Relaxed structures: P63/mmc Zr(10-11) on P63/mcm Sc5Ge3(10-10)

5 cells of Zr(10-11) on 2 of Sc5Ge3(10-10), with [1-543] along [1-213]; the film is strained by +0.6% and −2.0% in the plane and +0.8% along its normal. The learned potential PET-MAD placed the film on the substrate, for up to three pairs of terminations. DFT then relaxed up to 6 Å on each side of the interface, with the rest of the substrate held and the rest of the film rigid, and the same atoms of each slab alone.

The interface (Ge24Sc40Zr50), relaxed in r2SCAN+rVV10:
114
Lattice="5.8889 7.9262 0 -5.8889 7.9262 0 0 0 38.4" pbc="T T F"
Ge 1.477 2.271 7.058
Ge -1.464 5.652 7.059
Ge 1.477 10.198 7.058
Ge -1.464 13.578 7.059
Sc -0.001 0.003 7.499
Sc -2.944 7.922 7.497
Sc -0.001 7.929 7.499
Sc 2.945 7.922 7.497
Sc -1.482 3.044 7.911
Sc 1.461 4.881 7.904
Sc -1.482 10.97 7.911
Sc 1.461 12.807 7.904
Sc 1.468 2.044 9.724
Sc -1.473 5.883 9.726
Ge -4.42 7.018 9.724
Ge 1.469 7.018 9.724
Ge -1.475 8.834 9.725
Ge 4.414 8.834 9.725
Sc 1.468 9.97 9.724
Sc -1.473 13.809 9.726
Sc -1.477 3.022 11.378
Sc 1.472 4.904 11.377
Sc -1.477 10.948 11.378
Sc 1.472 12.83 11.377
Sc 0 0 11.992
Sc -2.944 7.926 11.992
Sc 0 7.926 11.992
Sc 2.944 7.926 11.992
Ge 1.472 2.405 12.404
Ge -1.472 5.522 12.404
Ge 1.472 10.331 12.404
Ge -1.472 13.448 12.404
Ge -4.417 6.368 13.869
Ge 1.472 6.368 13.869
Ge -1.472 9.485 13.869
Ge 4.417 9.485 13.869
Sc -2.944 3.963 14.281
Sc 0 3.963 14.281
Sc 2.944 3.963 14.281
Sc 0 11.889 14.281
Sc -1.462 6.973 14.919
Sc 4.415 6.975 14.921
Sc -4.419 8.887 14.892
Sc 1.468 8.874 14.909
Ge 1.505 3.095 16.542
Ge -1.441 4.833 16.546
Sc -4.401 6.06 16.524
Ge 1.489 11.013 16.519
Ge -1.541 12.767 16.549
Sc 1.49 6.013 16.595
Sc -1.445 9.802 16.551
Sc 4.374 9.802 16.563
Sc -4.355 8.888 18.267
Sc -1.441 6.905 18.416
Sc 4.406 6.93 18.427
Sc 1.46 8.929 18.396
Sc 0.026 11.982 18.621
Sc -0.022 3.825 18.715
Sc -2.974 4.069 18.707
Sc -2.921 11.764 18.816
Ge -4.402 6.376 19.137
Ge -1.246 9.526 19.218
Ge 4.094 9.544 19.223
Ge 1.499 6.234 19.395
Zr 0.018 1.455 21.28
Zr -0.128 7.787 21.284
Zr 3.086 7.832 21.382
Zr -0.091 10.929 21.431
Zr -0.096 14.119 21.374
Zr -0.093 4.7 21.496
Zr -2.877 6.198 21.497
Zr -2.902 9.453 21.485
Zr 3.069 10.911 21.614
Zr 3.016 4.751 21.708
Zr 1.259 9.395 23.732
Zr 1.202 3.067 23.783
Zr 1.236 6.253 23.817
Zr -4.63 7.81 23.757
Zr 1.216 12.56 23.778
Zr 4.385 9.387 24.025
Zr -1.566 4.679 24.137
Zr 4.366 6.257 24.116
Zr -1.521 7.827 24.067
Zr -1.548 10.979 24.107
Zr 2.585 4.653 26.23
Zr -3.304 6.238 26.23
Zr 2.585 7.823 26.23
Zr -3.304 9.409 26.23
Zr 2.585 10.994 26.23
Zr -0.157 3.07 26.599
Zr -0.158 6.241 26.599
Zr 5.731 7.826 26.599
Zr -0.158 9.411 26.599
Zr -0.158 12.582 26.599
Zr -1.958 4.65 28.696
Zr 3.93 6.236 28.696
Zr -1.958 7.821 28.696
Zr 3.93 9.406 28.696
Zr -1.958 10.991 28.696
Zr 1.185 4.654 29.137
Zr 1.185 7.825 29.137
Zr -4.704 9.41 29.137
Zr 1.185 10.995 29.137
Zr 1.185 14.165 29.137
Zr -0.732 3.066 31.097
Zr -0.732 6.237 31.097
Zr 5.157 7.822 31.097
Zr -0.732 9.407 31.097
Zr -0.732 12.578 31.097
Zr -3.404 4.655 31.414
Zr 2.485 6.24 31.414
Zr -3.404 7.825 31.414
Zr 2.485 9.411 31.414
Zr -3.404 10.996 31.414

The strained slab of P63/mmc Zr(10-11) alone (Zr50), relaxed in r2SCAN+rVV10:
50
Lattice="5.8889 7.9262 0 -5.8889 7.9262 0 0 0 23.04" pbc="T T F"
Zr -0.019 1.491 6.483
Zr -0.021 4.661 6.483
Zr -0.019 7.831 6.482
Zr -0.02 11.003 6.483
Zr -0.02 14.172 6.482
Zr 3.163 4.66 6.844
Zr -2.726 6.245 6.845
Zr 3.164 7.83 6.846
Zr -2.724 9.416 6.846
Zr 3.164 11.002 6.845
Zr 1.238 3.072 8.834
Zr 1.238 6.243 8.834
Zr -4.651 7.828 8.834
Zr 1.237 9.413 8.834
Zr 1.238 12.584 8.834
Zr -1.504 4.66 9.201
Zr 4.386 6.244 9.201
Zr -1.503 7.83 9.201
Zr 4.386 9.415 9.201
Zr -1.503 11.001 9.201
Zr 2.623 4.658 11.341
Zr -3.266 6.243 11.341
Zr 2.623 7.828 11.341
Zr -3.266 9.413 11.341
Zr 2.623 10.999 11.341
Zr -0.119 3.075 11.711
Zr -0.119 6.246 11.711
Zr 5.77 7.831 11.711
Zr -0.119 9.416 11.711
Zr -0.119 12.586 11.711
Zr -1.92 4.655 13.807
Zr 3.969 6.24 13.807
Zr -1.92 7.826 13.807
Zr 3.969 9.411 13.807
Zr -1.92 10.996 13.807
Zr 1.223 4.659 14.248
Zr 1.223 7.829 14.248
Zr -4.665 9.415 14.248
Zr 1.223 11 14.248
Zr 1.223 14.17 14.248
Zr -0.694 3.071 16.208
Zr -0.694 6.242 16.208
Zr 5.195 7.827 16.208
Zr -0.694 9.412 16.208
Zr -0.694 12.582 16.208
Zr -3.365 4.66 16.525
Zr 2.523 6.245 16.525
Zr -3.365 7.83 16.525
Zr 2.523 9.415 16.525
Zr -3.365 11.001 16.525

The interface (Ge24Sc40Zr50), relaxed in r2SCAN+rVV10:
114
Lattice="5.8889 7.9262 0 -5.8889 7.9262 0 0 0 38.4" pbc="T T F"
Sc -1.474 6.857 7.226
Sc 4.415 6.857 7.226
Sc -4.418 8.998 7.226
Sc 1.471 8.998 7.226
Sc -2.944 3.964 7.755
Sc 0.004 3.963 7.758
Sc 2.945 3.964 7.755
Sc 0.004 11.889 7.758
Ge -4.415 6.387 7.896
Ge 1.474 6.387 7.896
Ge -1.467 9.465 7.892
Ge 4.421 9.465 7.892
Ge 1.476 2.418 9.602
Ge -1.47 5.509 9.604
Ge 1.475 10.344 9.602
Ge -1.47 13.435 9.604
Sc 0 0.002 9.962
Sc -2.943 7.927 9.964
Sc 0 7.928 9.962
Sc 2.945 7.927 9.964
Sc -1.474 2.99 10.609
Sc 1.472 4.936 10.609
Sc -1.474 10.916 10.609
Sc 1.471 12.863 10.609
Sc 1.472 2.054 12.252
Sc -1.472 5.872 12.252
Ge -4.417 7.08 12.252
Ge 1.472 7.08 12.252
Ge -1.472 8.772 12.252
Ge 4.417 8.772 12.252
Sc 1.472 9.98 12.252
Sc -1.472 13.799 12.252
Sc -1.472 3.008 13.906
Sc 1.472 4.918 13.906
Sc -1.472 10.935 13.906
Sc 1.472 12.844 13.906
Sc -5.883 7.92 14.527
Sc -0.008 7.912 14.505
Sc 2.95 7.927 14.513
Sc -2.953 7.925 14.565
Ge 1.449 10.318 14.915
Ge -1.477 13.455 14.941
Ge 1.437 2.405 14.992
Ge -1.452 5.526 14.968
Ge -4.428 6.41 16.429
Ge 1.476 6.36 16.383
Ge -1.477 9.461 16.394
Ge 4.456 9.49 16.377
Sc 2.926 11.846 16.737
Sc 2.936 3.98 16.813
Sc -0.014 11.858 16.764
Sc -0.006 4.017 16.932
Sc 1.459 8.842 17.342
Sc 4.49 7.015 17.446
Sc -1.469 6.999 17.547
Sc -4.45 8.88 17.686
Sc -1.522 10.025 18.988
Sc 4.357 9.952 18.997
Ge -1.385 12.857 19.048
Sc 1.407 13.51 19.003
Ge -1.782 4.873 19.057
Sc 1.692 6.229 19.053
Ge 1.502 10.619 19.225
Ge 1.534 3.227 19.264
Zr -0.361 14.853 20.91
Zr -0.003 8.4 21.035
Zr -2.694 6.873 21.121
Zr -0.067 4.934 21.159
Zr 2.913 8.413 21.268
Zr -0.093 11.541 21.277
Zr 0.023 1.914 21.352
Zr 2.966 4.853 21.417
Zr 3.028 11.507 21.435
Zr -2.774 9.817 21.651
Zr 1.287 6.685 23.512
Zr 1.267 13.102 23.507
Zr -4.593 8.242 23.593
Zr 1.25 9.883 23.604
Zr 1.23 3.511 23.684
Zr 4.424 6.704 23.827
Zr -1.527 5.13 23.913
Zr -1.458 8.221 23.899
Zr 4.348 9.831 23.948
Zr -1.484 11.469 24.014
Zr 2.621 5.102 26.044
Zr -3.268 6.687 26.044
Zr 2.621 8.272 26.044
Zr -3.268 9.857 26.044
Zr 2.621 11.443 26.044
Zr -0.122 0.349 26.413
Zr -0.122 3.519 26.413
Zr -0.122 6.689 26.413
Zr -0.122 9.86 26.413
Zr -0.122 13.03 26.413
Zr -1.923 5.099 28.51
Zr 3.966 6.684 28.51
Zr -1.923 8.27 28.51
Zr 3.966 9.855 28.51
Zr -1.923 11.44 28.51
Zr 1.221 1.932 28.951
Zr 1.221 5.103 28.951
Zr -4.668 6.688 28.951
Zr 1.221 8.273 28.951
Zr 1.221 11.444 28.951
Zr -0.696 3.515 30.911
Zr -0.696 6.685 30.911
Zr 5.193 8.271 30.911
Zr -0.696 9.856 30.911
Zr -0.696 13.026 30.911
Zr 2.521 3.519 31.227
Zr -3.368 5.104 31.227
Zr 2.521 6.689 31.227
Zr -3.368 8.274 31.227
Zr 2.521 9.859 31.227

The interface (Ge24Sc40Zr50), relaxed in r2SCAN+rVV10:
114
Lattice="5.8889 7.9262 0 -5.8889 7.9262 0 0 0 38.4" pbc="T T F"
Sc -1.481 2.246 7.085
Sc 1.474 5.685 7.09
Sc -1.481 10.172 7.085
Sc 1.474 13.611 7.09
Ge 1.47 2.982 7.186
Ge -1.469 4.944 7.192
Ge 1.47 10.909 7.186
Ge -1.469 12.87 7.192
Sc -1.474 6.955 8.821
Sc 4.415 6.955 8.821
Sc -4.419 8.899 8.821
Sc 1.47 8.899 8.821
Sc -2.944 3.964 9.436
Sc 0.001 3.963 9.436
Sc 2.945 3.964 9.436
Sc 0.001 11.889 9.436
Ge -1.469 9.467 9.745
Ge 4.42 9.467 9.745
Ge -4.413 6.386 9.751
Ge 1.476 6.386 9.751
Ge 1.475 2.403 11.299
Ge -1.47 5.523 11.302
Ge 1.475 10.329 11.299
Ge -1.47 13.45 11.302
Sc -5.887 7.926 11.686
Sc -2.943 7.927 11.689
Sc 0.002 7.926 11.686
Sc 2.945 7.927 11.689
Sc -1.472 3.008 12.313
Sc 1.472 4.918 12.313
Sc -1.472 10.935 12.313
Sc 1.472 12.844 12.313
Sc 1.472 2.054 13.966
Sc -1.472 5.872 13.966
Ge -4.417 7.08 13.966
Ge 1.472 7.08 13.966
Ge -1.472 8.772 13.966
Ge 4.417 8.772 13.966
Sc 1.472 9.98 13.966
Sc -1.472 13.799 13.966
Sc -1.463 2.996 15.642
Sc 1.465 12.848 15.63
Sc 1.472 4.943 15.662
Sc -1.468 10.9 15.668
Sc -2.962 7.92 16.247
Sc 2.962 7.933 16.233
Sc 5.884 7.923 16.219
Sc -0.001 7.917 16.28
Ge 1.45 2.434 16.637
Ge -1.479 5.499 16.643
Ge 1.475 10.35 16.632
Ge -1.454 13.414 16.653
Ge -4.471 6.354 18.134
Ge 1.528 6.396 18.175
Ge -1.513 9.42 18.206
Ge 4.449 9.476 18.172
Sc -2.939 11.852 18.565
Sc 0.004 4.077 18.65
Sc -0.004 11.743 18.668
Sc 2.944 11.883 18.659
Sc 4.479 6.885 19.046
Sc -4.518 8.941 18.999
Sc 1.646 8.927 19.021
Sc -1.625 6.893 19.073
Zr 1.382 13.718 20.879
Zr -1.435 2.133 21
Zr 1.328 6.756 21.004
Zr -1.266 9.102 21.09
Zr 1.344 3.743 21.414
Zr 1.349 10.643 21.421
Zr -1.4 5.252 21.576
Zr -1.403 12.175 21.583
Zr -4.395 8.692 21.677
Zr 4.458 7.211 21.887
Zr -3.043 7.216 23.712
Zr 2.657 8.803 23.679
Zr 2.787 11.855 23.738
Zr 2.709 5.56 23.778
Zr -3.086 10.308 23.766
Zr -0.011 7.207 23.997
Zr 0.11 13.527 23.987
Zr -0.039 0.899 24.137
Zr -0.003 3.945 24.095
Zr -0.022 10.377 24.11
Zr -1.784 2.424 26.183
Zr -1.784 5.594 26.183
Zr 4.105 7.179 26.183
Zr -1.784 8.765 26.183
Zr -1.784 11.935 26.183
Zr 1.363 2.426 26.553
Zr 1.363 5.597 26.553
Zr -4.526 7.182 26.553
Zr 1.363 8.767 26.553
Zr 1.363 11.938 26.553
Zr -0.438 0.836 28.649
Zr -0.438 4.006 28.649
Zr -0.438 7.177 28.649
Zr -0.438 10.347 28.649
Zr -0.438 13.518 28.649
Zr 2.705 4.01 29.09
Zr -3.184 5.595 29.09
Zr 2.705 7.181 29.09
Zr -3.184 8.766 29.09
Zr 2.705 10.351 29.09
Zr 0.788 2.422 31.05
Zr 0.788 5.593 31.05
Zr -5.101 7.178 31.05
Zr 0.788 8.763 31.05
Zr 0.788 11.934 31.05
Zr -1.884 4.011 31.367
Zr 4.005 5.596 31.367
Zr -1.884 7.181 31.367
Zr 4.005 8.767 31.367
Zr -1.884 10.352 31.367
